Relaxed structures: amorphous SiO2/HfO2 with an oxide layer of 50% Ga and 50% Ge

Each slab has the added oxide between SiO2 below and HfO2 above. Learned potentials melted, quenched and relaxed it. DFT then relaxed only its middle, for up to 12 steps.

A slab (Ga4Ge4Hf24O110Si24), relaxed in r2SCAN:
166
Lattice="10.5 0 0 0 10.5 0 0 0 29" pbc="T T F"
O 4.412 6.795 5.299
O 7.144 5.593 5.4
O 6.762 8.245 5.438
O 9.366 8.758 5.447
O 7.743 0.365 5.633
O 1.712 7.989 5.629
O 1.966 5.513 5.835
Si 6.051 6.814 5.814
O 9.973 4.476 5.881
Si 2.872 6.86 6.019
Si 7.913 9.271 6.027
O 7.751 3.126 6.178
Si 8.308 4.665 6.204
O 5.55 1.588 6.308
Si 0.274 8.526 6.267
Si 7.18 1.645 6.508
Si 0.908 4.649 6.741
O 0.64 10.018 6.758
O 3.124 0.401 6.859
O 1.903 3.441 7.264
Si 4.538 0.977 7.426
O 5.881 6.712 7.426
O 10.245 7.582 7.466
O 8.402 5.485 7.601
O 3.268 7.054 7.597
Si 1.796 0.036 7.729
O 7.734 9.245 7.676
O 4.245 4.676 7.801
O 7.498 1.3 8.086
O 0.429 5.288 8.173
Si 4.544 6.226 8.184
Si 3.195 3.532 8.276
Si 9.655 6.299 8.252
O 5.365 10.351 8.277
O 4.045 2.17 8.384
O 1.057 1.199 8.624
Si 6.973 10.341 8.635
O 2.264 9.379 8.775
O 2.583 3.954 9.71
O 4.931 6.317 9.738
O 9.177 6.875 9.676
O 9.53 0.562 9.996
Si 0.531 1.116 10.132
O 7.154 10.219 10.231
Si 1.947 9.09 10.375
O 0.811 7.942 10.714
O 0.502 2.59 10.783
Si 9.745 7.6 11.016
O 1.377 10.496 10.958
Si 1.89 3.411 11.075
O 5.238 3.929 11.101
Si 5.318 5.512 11.08
Si 8.521 10.451 11.073
O 3.295 8.62 11.15
O 9.008 8.97 11.52
O 6.811 5.922 11.616
O 2.826 2.298 11.74
O 8.519 3.866 12.019
O 1.637 4.679 12.039
O 4.195 6.223 12.095
O 9.363 6.471 12.138
O 8.463 1.097 12.269
Ga 4.459 2.732 12.258
Si 8.157 5.427 12.379
Si 3.995 7.882 12.41
O 5.335 1.172 12.606
O 5.415 8.479 12.828
Si 8.583 2.569 12.99
Hf 2.508 5.6 13.524
O 4.204 3.974 13.712
O 3 7.606 13.659
Ge 6.318 0.984 13.989
O 7.212 2.588 13.951
O 9.862 2.685 13.981
O 7.778 5.349 13.983
O 0.792 6.437 14.186
O 7.223 10.005 14.277
Ga 6.081 8.148 14.484
O 10.307 8.973 14.483
Hf 5.882 4.54 14.705
O 1.79 3.277 14.929
O 5.278 6.431 15.002
Si 0.595 7.723 15.134
O 7.72 7.694 15.237
Si 0.194 3.021 15.334
Ga 8.691 9.304 15.255
O 5.432 1.198 15.477
O 2.87 5.498 15.591
O 4.794 8.909 15.701
Hf 8.516 5.929 15.961
Ge 3.044 3.802 16.096
O 10.168 4.407 16.096
O 1.826 8.148 16.145
O 7.118 4.486 16.255
O 0.176 1.852 16.41
O 4.763 3.833 16.356
O 10.091 7.193 16.384
Hf 3.684 7.25 16.36
Ge 5.105 10.419 16.614
O 8.871 9.946 16.929
O 3.65 0.589 17.309
Ga 10.14 0.601 17.565
O 2.382 3.338 17.677
O 6.299 9.92 17.718
O 7.669 6.218 17.812
O 2.125 6.247 17.933
O 4.76 6.5 17.867
Hf 0.534 4.439 18.138
Hf 6.084 4.753 18.073
O 1.055 9.966 18.096
O 6.538 2.842 18.227
Hf 0.618 7.858 18.193
O 3.498 8.599 18.417
Ge 2.759 10.22 18.549
O 9.584 3.418 18.731
O 10.177 6.063 18.758
O 9.109 0.889 19.039
Hf 7.721 9.791 19.049
O 9.34 8.367 19.085
O 4.335 4.592 19.391
Hf 3.34 6.612 19.428
Hf 7.942 2.569 19.514
O 2.627 1.042 19.724
Hf 3.172 3.038 19.657
Hf 8.4 6.589 19.656
O 1.67 4.321 19.902
O 7.199 4.691 19.881
O 1.659 7.791 19.922
O 6.97 8.01 19.916
O 6.834 0.901 19.994
O 5.102 2.768 21.536
O 10.356 2.767 21.511
O 5.101 6.267 21.534
O 10.355 6.266 21.511
O 5.101 9.767 21.535
O 10.354 9.766 21.511
O 2.384 2.76 21.721
O 7.629 2.769 21.719
O 2.383 6.262 21.718
O 7.628 6.267 21.72
O 2.384 9.762 21.721
O 7.626 9.768 21.722
Hf 1.269 1.012 21.999
Hf 6.514 1.018 22.017
Hf 1.269 4.511 21.997
Hf 6.514 4.517 22.017
Hf 1.269 8.012 21.997
Hf 6.514 8.016 22.017
Hf 3.849 2.761 23.119
Hf 9.106 2.766 23.099
Hf 3.848 6.261 23.116
Hf 9.106 6.265 23.099
Hf 3.849 9.761 23.118
Hf 9.105 9.766 23.099
O 2.701 1.011 23.539
O 5.144 1.015 23.491
O 7.958 1.019 23.534
O 10.397 1.016 23.467
O 2.701 4.511 23.534
O 5.145 4.515 23.493
O 7.96 4.518 23.535
O 10.4 4.513 23.467
O 2.701 8.011 23.535
O 5.145 8.013 23.492
O 7.959 8.016 23.533
O 10.398 8.017 23.466

A slab (Ga4Ge4Hf24O110Si24), relaxed in r2SCAN:
166
Lattice="10.5 0 0 0 10.5 0 0 0 29" pbc="T T F"
O 4.008 6.889 5.444
O 0.987 2.714 5.582
O 1.86 5.415 5.57
O 1.375 8.033 5.628
O 0.278 0.039 5.774
O 5.607 4.732 5.814
O 6.736 7.254 5.828
Si 2.464 6.873 6.04
O 9.162 8.438 5.982
Si 5.41 6.345 6.138
O 5.872 1.86 6.165
Si 0.933 4.253 6.203
O 9.908 4.815 6.309
Si 0.179 8.973 6.281
Si 1.073 1.298 6.433
O 6.916 9.828 6.427
Si 6.163 3.413 6.631
O 7.766 3.491 6.65
Si 7.649 8.38 6.619
O 2.594 0.757 6.654
Si 6.219 0.589 7.162
Si 8.824 4.387 7.449
O 1.383 4.031 7.733
O 5.21 6.527 7.736
O 2.664 7.051 7.66
O 4.829 0.07 7.858
O 0.377 8.959 7.879
O 0.527 1.597 7.963
Si 3.307 0.58 8.109
O 5.564 3.476 8.132
O 8.032 5.595 8.129
O 7.77 8.082 8.23
O 7.292 1.156 8.274
Si 3.836 6.4 8.587
O 3.392 2.081 8.732
Si 0.557 3.048 8.711
O 9.531 3.603 8.69
O 3.46 4.846 8.71
Si 4.21 3.451 8.995
O 2.446 10.055 9.072
Si 7.975 6.814 9.206
Si 1.159 9.114 9.273
Si 7.649 0.918 9.791
O 1.38 7.647 9.968
O 4.191 7.004 10.063
O 9.355 6.969 10.055
O 9.103 1.536 10.211
O 0.779 3.064 10.316
O 6.79 6.657 10.263
O 0.265 9.874 10.368
O 8.069 9.934 10.416
O 6.395 1.483 10.559
O 4.471 3.515 10.581
Si 0.249 6.872 10.844
Si 9.485 0.102 10.933
Si 5.438 6.837 11.13
O 0.618 5.362 11.224
Si 10.335 3.933 11.377
O 8.756 4.23 11.59
O 4.217 0.916 11.666
Si 5.748 1.309 12.005
O 5.271 5.496 12.042
Si 4.752 3.955 12.107
O 5.551 8.132 12.109
O 0.245 7.661 12.313
O 1.631 1.31 12.443
O 9.686 0.44 12.488
O 2.736 9.268 12.482
O 5.878 2.824 12.627
Ge 3.056 0.447 12.841
O 6.379 0.096 12.863
O 10.465 3.123 12.854
O 8.023 8.467 12.922
Si 0.205 1.521 13.138
O 3.522 3.761 13.114
Si 6.523 8.979 13.129
Ge 1.672 8.232 13.349
Hf 8.303 3.967 13.626
O 2.471 6.762 13.792
Ga 9.379 7.71 13.786
O 9.269 5.852 14.118
O 8.109 2.087 14.191
O 3.603 0.96 14.434
O 0.463 8.97 14.381
O 6.722 4.452 14.597
O 0.184 1.284 14.716
Ga 3.398 2.855 14.667
O 6.055 8.82 14.696
Ge 3.451 6.987 15.271
O 4.996 6.288 15.407
O 3.244 8.743 15.38
O 1.904 3.459 15.599
O 9.214 3.992 15.705
O 9.152 7.766 15.666
Ga 4.725 9.742 15.742
O 8.184 10.047 15.75
Hf 7.556 1.526 15.949
Ge 9.2 5.857 15.983
Hf 10.257 10.079 16
O 4.377 3.46 16.107
O 5.623 0.759 16.303
Hf 0.191 2.725 16.345
Hf 5.959 4.798 16.385
O 2.51 6.198 16.509
Hf 7.336 8.333 16.587
O 7.553 6.173 16.719
O 1.242 0.829 16.828
O 9.281 1.353 16.963
O 10.459 5.872 17.173
O 6.684 2.869 17.316
O 5.462 8.783 17.265
Hf 2.842 4.242 17.426
O 0.414 8.901 17.516
Hf 5.165 1.672 18.099
O 1.085 3.12 18.086
O 4.734 5.108 18.082
Hf 1.346 7.04 18.072
O 3.583 0.164 18.16
O 8.152 8.912 18.272
Hf 1.925 1.274 18.57
O 3.522 2.67 18.583
O 3.087 7.9 18.87
O 2.301 5.444 18.981
Hf 4.668 9.139 19.132
Hf 9.811 9.21 19.254
Ga 4.048 6.228 19.413
O 5.759 0.442 19.543
O 0.509 0.341 19.639
O 5.53 7.413 19.728
O 0.256 7.549 19.696
O 4.362 2.233 21.334
O 9.612 2.236 21.323
O 4.362 5.732 21.334
O 9.616 5.738 21.32
O 4.358 9.24 21.335
O 9.612 9.247 21.32
O 1.643 2.237 21.526
O 6.89 2.234 21.528
O 1.644 5.735 21.522
O 6.89 5.737 21.52
O 1.641 9.239 21.527
O 6.888 9.237 21.521
Hf 0.527 0.489 21.808
Hf 5.773 0.486 21.817
Hf 0.529 3.985 21.805
Hf 5.776 3.985 21.814
Hf 0.531 7.486 21.803
Hf 5.775 7.486 21.815
Hf 3.113 2.234 22.92
Hf 8.367 2.235 22.911
Hf 3.112 5.732 22.918
Hf 8.366 5.737 22.905
Hf 3.111 9.236 22.921
Hf 8.365 9.238 22.907
O 1.966 0.487 23.341
O 4.409 0.485 23.296
O 7.219 0.484 23.339
O 9.661 0.489 23.283
O 1.965 3.986 23.341
O 4.41 3.982 23.291
O 7.22 3.99 23.336
O 9.66 3.988 23.276
O 1.968 7.484 23.336
O 4.41 7.485 23.291
O 7.221 7.488 23.334
O 9.663 7.489 23.273

A slab (Ga4Ge4Hf24O110Si24), relaxed in r2SCAN:
166
Lattice="10.5 0 0 0 10.5 0 0 0 29" pbc="T T F"
O 7.545 0.778 5.321
O 10.329 0.141 5.437
O 1.851 8.677 5.548
O 4.796 1.503 5.664
O 2.276 0.732 5.814
O 6.737 3.185 5.832
O 2.401 5.958 5.766
Si 8.825 0.057 6.049
O 4.416 7.71 6.05
O 8.548 8.969 6.044
Si 6.364 1.635 6.078
Si 1.202 10.078 6.142
O 6.147 5.694 6.244
Si 2.773 7.508 6.202
O 2.776 3.269 6.324
Si 3.366 1.736 6.431
Si 2.027 4.667 6.734
O 0.393 4.509 6.78
Si 6.69 4.343 6.945
O 9.346 6.672 6.985
Si 5.548 6.995 7.006
Si 8.456 7.984 7.31
O 8.212 4.478 7.488
O 6.854 7.806 7.518
O 8.913 0.657 7.581
Si 9.656 5.201 7.596
O 6.475 1.238 7.66
O 0.888 9.844 7.732
O 2.497 7.604 7.801
O 3.584 1.217 7.947
O 5.593 3.934 8.087
O 2.55 5.073 8.222
O 4.798 6.534 8.366
Si 7.773 1.135 8.643
O 9.142 8.653 8.614
Si 3.217 6.475 8.712
Si 0.05 9.358 9.035
O 10.115 5.268 9.143
O 8.221 2.53 9.321
Si 4.032 0.956 9.442
Si 5.272 3.549 9.664
O 7.549 0.098 9.845
O 5.285 1.924 9.838
O 4.519 9.949 9.818
O 10.313 0.222 10.059
O 0.719 8.307 10.077
O 2.686 1.518 10.162
O 3.828 3.891 10.35
O 3.026 6.608 10.267
O 6.507 4.128 10.544
O 1.171 3.651 10.623
Si 10.472 4.744 10.621
Si 7.843 3.231 10.747
Si 2.594 2.956 10.926
O 9.084 4.127 11.226
Si 7.502 0.385 11.434
Si 4.858 9.579 11.394
O 0.455 6.006 11.453
Si 0.667 7.607 11.567
Si 10.348 0.571 11.665
O 7.474 1.981 11.739
O 4.657 8.029 11.717
Si 3.396 7.01 11.787
O 6.332 9.957 11.956
O 3.926 0.122 12.139
O 1.251 0.045 12.214
O 8.894 10.373 12.193
O 2.102 7.847 12.29
O 10.172 2.005 12.486
O 2.631 2.386 12.467
O 10.013 8.099 12.525
O 3.628 5.706 12.658
Si 2.623 0.762 12.781
Ga 9.13 9.011 13.736
Ge 10.148 2.67 14.127
O 10.294 4.382 14.238
O 2.722 0.269 14.288
Ga 3.64 5.4 14.416
O 7.586 8.626 14.518
O 3.589 3.622 14.843
O 1.109 2.109 14.965
O 10.083 10.101 14.955
O 5.185 6.159 15.053
O 8.868 2.135 15.273
O 2.187 6.17 15.392
O 9.638 7.058 15.702
Hf 1.48 10.488 15.74
O 7.042 4.069 15.766
Hf 0.252 5.51 15.835
Ge 2.438 2.926 15.88
Ga 8.05 7.864 16.081
Ge 5.956 5.345 16.34
Ga 9.035 0.471 16.363
O 2.257 8.899 16.498
O 2.935 1.416 16.697
Ge 8.215 3.312 16.81
O 1.699 4.067 16.974
O 9.719 4.213 17.09
O 7.211 6.453 17.141
O 0.198 0.881 17.188
Hf 2.642 7.148 17.152
O 8.156 9.451 17.154
O 4.752 4.594 17.357
O 7.981 1.652 17.538
O 4.485 7.15 17.743
O 0.838 6.312 17.872
O 4.582 9.929 18.223
O 7.592 3.918 18.512
Hf 3.691 1.128 18.573
O 0.459 9.279 18.674
Hf 0.724 4.07 18.89
O 1.935 2.391 18.991
Hf 0.59 0.762 19.141
O 4.978 2.474 19.127
Hf 7.747 6.014 19.131
Hf 4.351 4.316 19.247
Hf 7.764 9.333 19.162
O 2.557 7.699 19.297
O 8.959 7.664 19.254
Hf 4.476 8.361 19.307
O 9.858 2.559 19.441
Hf 0.537 7.597 19.495
O 6.441 7.851 19.48
Hf 7.888 2.142 19.565
O 2.476 4.973 19.748
O 2.49 0.101 19.837
O 9.19 0.234 19.834
O 6.553 0.352 19.788
O 9.665 5.337 19.818
O 5.948 5.33 19.874
O 0.789 3.888 21.443
O 4.29 3.888 21.44
O 7.792 3.89 21.438
O 0.782 9.139 21.435
O 4.291 9.138 21.435
O 7.801 9.14 21.435
O 0.789 1.166 21.63
O 4.29 1.163 21.631
O 7.792 1.166 21.627
O 0.787 6.414 21.631
O 4.288 6.413 21.632
O 7.79 6.415 21.627
Hf 9.54 0.047 21.921
Hf 2.537 0.052 21.919
Hf 6.043 0.051 21.917
Hf 2.537 5.298 21.925
Hf 6.04 5.299 21.922
Hf 9.537 5.297 21.923
Hf 0.789 2.632 23.025
Hf 4.29 2.635 23.022
Hf 7.792 2.633 23.02
Hf 0.786 7.886 23.02
Hf 4.29 7.885 23.019
Hf 7.791 7.885 23.018
O 2.539 1.486 23.446
O 6.041 1.486 23.445
O 9.54 1.482 23.448
O 2.54 3.928 23.398
O 6.041 3.927 23.393
O 9.536 3.925 23.397
O 2.538 6.739 23.447
O 6.04 6.737 23.446
O 9.537 6.734 23.447
O 2.536 9.178 23.387
O 6.042 9.178 23.387
O 9.54 9.177 23.398

A slab (Ga4Ge4Hf24O110Si24), relaxed in r2SCAN:
166
Lattice="10.5 0 0 0 10.5 0 0 0 29" pbc="T T F"
O 3.939 5.173 5.493
O 6.318 6.711 5.471
O 8.316 8.392 5.649
O 1.421 1.264 5.724
O 9.181 1.003 5.791
O 1.202 4.577 5.789
O 3.978 0.631 5.925
O 0.269 9.429 5.925
O 8.992 4.563 5.987
O 10.44 6.802 5.997
O 5.67 9.144 5.957
O 6.534 1.057 6.149
Si 5.37 5.598 6.162
Si 6.825 8.054 6.232
Si 0.126 0.5 6.308
O 6.305 4.277 6.319
Si 2.709 4.539 6.381
Si 9.786 8.22 6.355
Si 10.389 5.257 6.47
Si 5.329 0.082 6.6
Si 2.78 1.459 6.593
O 3.137 3.019 6.678
Si 7.97 1.132 6.872
Si 7.769 4.099 6.977
O 8.038 2.604 7.507
O 4.993 6.322 7.563
O 2.613 5.385 7.765
O 0.086 0.824 7.92
O 7.034 8.044 7.861
O 9.595 8.329 7.971
O 8.042 10.459 7.984
O 2.591 0.856 8.095
O 10.423 5.112 8.104
O 5.168 0.045 8.223
O 7.86 4.992 8.327
Si 8.206 8.943 8.549
Si 3.793 6.082 8.606
Si 1.27 0.757 9.021
O 3.201 7.53 9.12
Si 9.235 4.966 9.196
O 1.268 9.628 9.39
O 4.417 5.17 9.815
Si 4.991 10.45 9.835
Si 2.506 8.748 9.961
O 8.458 9.107 10.131
O 0.898 1.736 10.193
O 9.091 3.685 10.23
O 3.521 9.987 10.254
O 5.205 1.442 10.542
O 9.062 6.024 10.46
O 5.891 9.273 10.508
O 6.825 4.795 11.171
Si 5.276 5.215 11.199
Si 8.437 4.743 11.334
O 2.089 8.147 11.391
Si 8.679 8.993 11.731
Si 1.234 1.603 11.778
O 2.684 2.286 11.807
O 5.068 6.695 11.797
Ge 4.377 2.194 11.877
Ge 5.837 8.268 11.971
O 10.117 8.379 12.086
O 1.187 0.054 12.177
O 4.622 3.987 12.16
O 7.53 7.978 12.297
Si 1.093 8.946 12.396
O 0.201 2.515 12.566
O 8.606 10.409 12.551
O 8.925 4.46 12.832
O 5.117 9.076 13.3
O 4.764 1.536 13.429
Si 9.675 3.213 13.586
O 1.535 8.626 13.884
O 8.562 2.116 14.006
Si 8.703 0.481 14.101
O 2.542 4.889 14.088
Ga 4.244 4.352 14.174
O 5.96 4.881 14.282
O 2.292 1.496 14.581
Si 3.876 1.512 14.829
O 10.072 0.143 14.891
O 10.481 3.733 14.886
O 7.438 10.339 14.89
Hf 5.858 9.262 15.13
O 6.387 7.394 15.336
Ge 1.342 4.759 15.365
O 4.277 2.982 15.489
O 4.439 0.202 15.63
Ge 6.625 5.724 15.621
O 0.647 6.342 15.728
O 3.525 7.285 15.749
Hf 1.746 8.107 15.701
Ga 1.039 0.859 15.751
O 8.187 5.591 16.298
O 1.995 9.96 16.566
O 2.097 4.17 16.829
O 5.581 5.231 17.117
O 0.329 1.814 17.206
O 0.303 8.283 17.236
O 5.483 8.883 17.28
O 2.915 1.652 17.445
O 8.326 1.545 17.536
Hf 9.44 6.771 17.459
Hf 4.288 6.975 17.547
O 8.338 8.744 17.513
O 5.322 1.682 17.636
Hf 3.95 3.344 17.685
O 10.143 4.849 17.705
Ga 9.448 3.077 17.838
Hf 3.949 10.406 17.799
Ga 9.038 10.397 17.984
O 3.086 8.382 18.216
O 3.124 5.714 18.453
O 7.837 3.558 18.812
Hf 1.474 1.643 18.928
Hf 6.751 1.71 18.942
Hf 1.336 4.92 18.885
O 7.956 6.718 18.909
Hf 6.778 8.676 18.926
Hf 1.298 8.786 18.936
Hf 6.686 5.153 18.995
O 10.47 10.386 19.224
O 2.6 3.314 19.261
O 0.327 6.851 19.304
O 5.446 6.95 19.337
O 2.516 10.468 19.315
O 0.042 3.174 19.442
O 5.306 3.54 19.359
O 5.253 10.283 19.415
O 7.731 10.414 19.361
O 1.206 1.611 21.047
O 6.457 1.612 21.049
O 1.207 5.121 21.045
O 6.457 5.117 21.049
O 1.208 8.618 21.046
O 6.457 8.618 21.049
O 3.929 1.621 21.242
O 9.179 1.622 21.242
O 3.93 5.121 21.243
O 9.178 5.121 21.241
O 3.929 8.62 21.242
O 9.181 8.619 21.242
Hf 5.044 3.371 21.535
Hf 10.293 3.372 21.532
Hf 5.045 6.872 21.532
Hf 10.295 6.871 21.53
Hf 5.045 10.371 21.532
Hf 10.295 10.371 21.53
Hf 2.459 1.618 22.631
Hf 7.709 1.618 22.633
Hf 2.458 5.12 22.631
Hf 7.71 5.12 22.633
Hf 2.459 8.619 22.631
Hf 7.711 8.619 22.632
O 1.166 3.372 23.001
O 6.416 3.37 23.006
O 1.165 6.872 23.003
O 6.416 6.874 23.005
O 1.166 10.37 23.003
O 6.417 10.371 23.005
O 3.607 3.37 23.059
O 8.857 3.372 23.058
O 3.607 6.87 23.056
O 8.858 6.868 23.057
O 3.606 10.37 23.055
O 8.858 10.37 23.055

A slab (Ga4Ge4Hf24O110Si24), relaxed in r2SCAN:
166
Lattice="10.5 0 0 0 10.5 0 0 0 29" pbc="T T F"
O 1.486 5.811 5.165
O 2.027 2.975 5.421
O 1.448 0.438 5.458
O 0.643 8.482 5.521
O 9.312 0.175 5.839
O 3.98 1.221 5.836
O 10.128 4.132 5.918
Si 1.259 4.335 5.878
O 6.756 0.891 6.002
Si 1.515 7.2 6.074
O 5.111 9.277 6.082
Si 0.287 9.986 6.081
Si 2.407 1.551 6.154
O 3.102 7.544 6.288
Si 5.26 0.381 6.407
Si 8.188 0.898 6.814
Si 4.492 8.036 6.966
O 8.543 2.497 7.14
O 7.865 5.227 7.094
Si 9.067 4.085 7.173
O 5.612 6.841 7.161
O 1.867 4.511 7.381
O 0.76 6.857 7.48
O 0.387 9.993 7.704
O 2.063 1.444 7.785
O 5.217 0.581 8.007
Si 6.961 6.324 7.96
O 8.077 10.421 8.159
Si 0.943 5.465 8.301
O 10.018 4.666 8.424
O 7.754 7.709 8.393
O 4.125 8.691 8.422
Si 0.948 0.635 8.705
Si 7.722 9.156 9.113
Si 4.861 9.972 9.116
O 6.607 5.43 9.263
O 10.31 1.646 9.456
O 6.264 9.421 9.703
O 1.578 5.652 9.762
O 1.619 10.342 9.94
O 8.364 3.546 10.245
O 4.162 0.228 10.293
O 8.71 8.868 10.375
Si 7.471 4.888 10.528
Si 9.449 2.37 10.708
O 8.484 6.139 10.858
Si 2.757 0.143 11.041
O 0.313 7.555 11.008
Si 1.408 6.364 11.209
Si 9.216 7.543 11.159
O 8.505 1.316 11.513
O 2.56 1.607 11.641
O 6.345 4.678 11.671
O 2.855 6.893 11.664
O 10.46 3.013 11.797
O 5.296 7.907 11.846
O 2.938 9.426 12.087
O 0.743 5.422 12.315
Si 3.773 8.051 12.308
O 4.662 2.945 12.754
O 8.803 7.76 12.765
O 7.097 9.945 12.787
Si 8.297 0.507 12.909
Ga 6.753 8.227 12.889
Si 3.159 2.316 12.971
Si 0.611 3.942 12.965
Si 5.541 4.273 13.022
O 9.774 10.306 13.158
O 2.126 3.499 13.304
O 4.469 5.357 13.634
Ge 9.931 8.744 13.877
O 3.884 8.004 13.99
O 1.023 8.087 13.964
O 3.144 1.174 14.079
O 6.775 4.207 14.116
O 7.914 1.38 14.207
O 10.248 3.987 14.314
O 6.446 7.099 14.323
Ge 4.577 6.514 14.957
Ge 7.086 5.584 15.129
Ga 2.381 8.352 15.125
O 9.206 8.636 15.423
O 5.524 1.575 15.5
Si 7.124 1.357 15.636
O 8.614 5.775 15.875
Hf 3.69 1.109 15.962
Ga 10.166 4.626 15.981
O 3.113 6.775 15.965
O 5.678 5.774 16.224
O 2.547 9.817 16.165
O 7.741 2.671 16.401
O 7.259 0 16.538
O 0.597 6.155 16.542
O 2.743 2.687 16.584
Ga 9.899 7.556 16.663
O 0.202 3.711 17.512
O 0.841 8.304 17.81
O 3.926 0.49 17.956
Ge 1.762 2.985 18.017
Hf 2.139 6.484 18.003
O 8.777 7.861 18.111
O 6.303 8.047 18.243
O 1.347 1.192 18.274
Hf 7.697 2.85 18.334
O 2.801 4.566 18.342
O 8.617 4.747 18.284
O 3.383 8.052 18.263
Hf 2.23 9.81 18.341
O 8.93 1.024 18.358
Hf 7.387 9.948 18.463
O 6.147 4.258 18.662
Hf 7.262 6.26 18.682
O 6.411 1.413 18.825
O 0.66 6.29 19.453
Hf 4.717 0.932 19.731
Hf 10.305 1.158 19.721
Hf 4.468 4.644 19.707
Hf 10.057 4.586 19.678
Hf 4.822 8.072 19.709
Hf 10.064 8.126 19.703
O 0.929 3.045 19.769
O 0.733 9.803 19.848
O 5.841 6.307 20.048
O 5.934 9.787 19.953
O 3.82 2.764 20.137
O 3.363 6.348 20.125
O 8.674 9.653 20.134
O 8.817 2.871 20.165
O 8.651 6.379 20.216
O 3.385 9.819 20.17
O 4.622 1.061 21.831
O 9.869 1.071 21.819
O 4.626 4.564 21.828
O 9.871 4.568 21.822
O 4.626 8.056 21.834
O 9.873 8.065 21.823
O 2.095 1.056 22.015
O 7.342 1.071 22.022
O 2.096 4.556 22.016
O 7.344 4.573 22.027
O 2.1 8.055 22.021
O 7.344 8.068 22.026
Hf 3.212 2.808 22.308
Hf 8.457 2.821 22.307
Hf 3.214 6.304 22.311
Hf 8.459 6.32 22.311
Hf 3.212 9.807 22.313
Hf 8.457 9.82 22.305
Hf 0.622 1.059 23.402
Hf 5.873 1.066 23.416
Hf 0.623 4.557 23.406
Hf 5.873 4.566 23.418
Hf 0.624 8.057 23.407
Hf 5.875 8.064 23.42
O 1.771 2.805 23.829
O 4.579 2.816 23.785
O 7.022 2.818 23.838
O 9.83 2.816 23.779
O 1.768 6.304 23.83
O 4.576 6.308 23.793
O 7.021 6.32 23.844
O 9.828 6.315 23.784
O 1.767 9.806 23.83
O 4.576 9.813 23.792
O 7.019 9.818 23.835
O 9.826 9.82 23.777
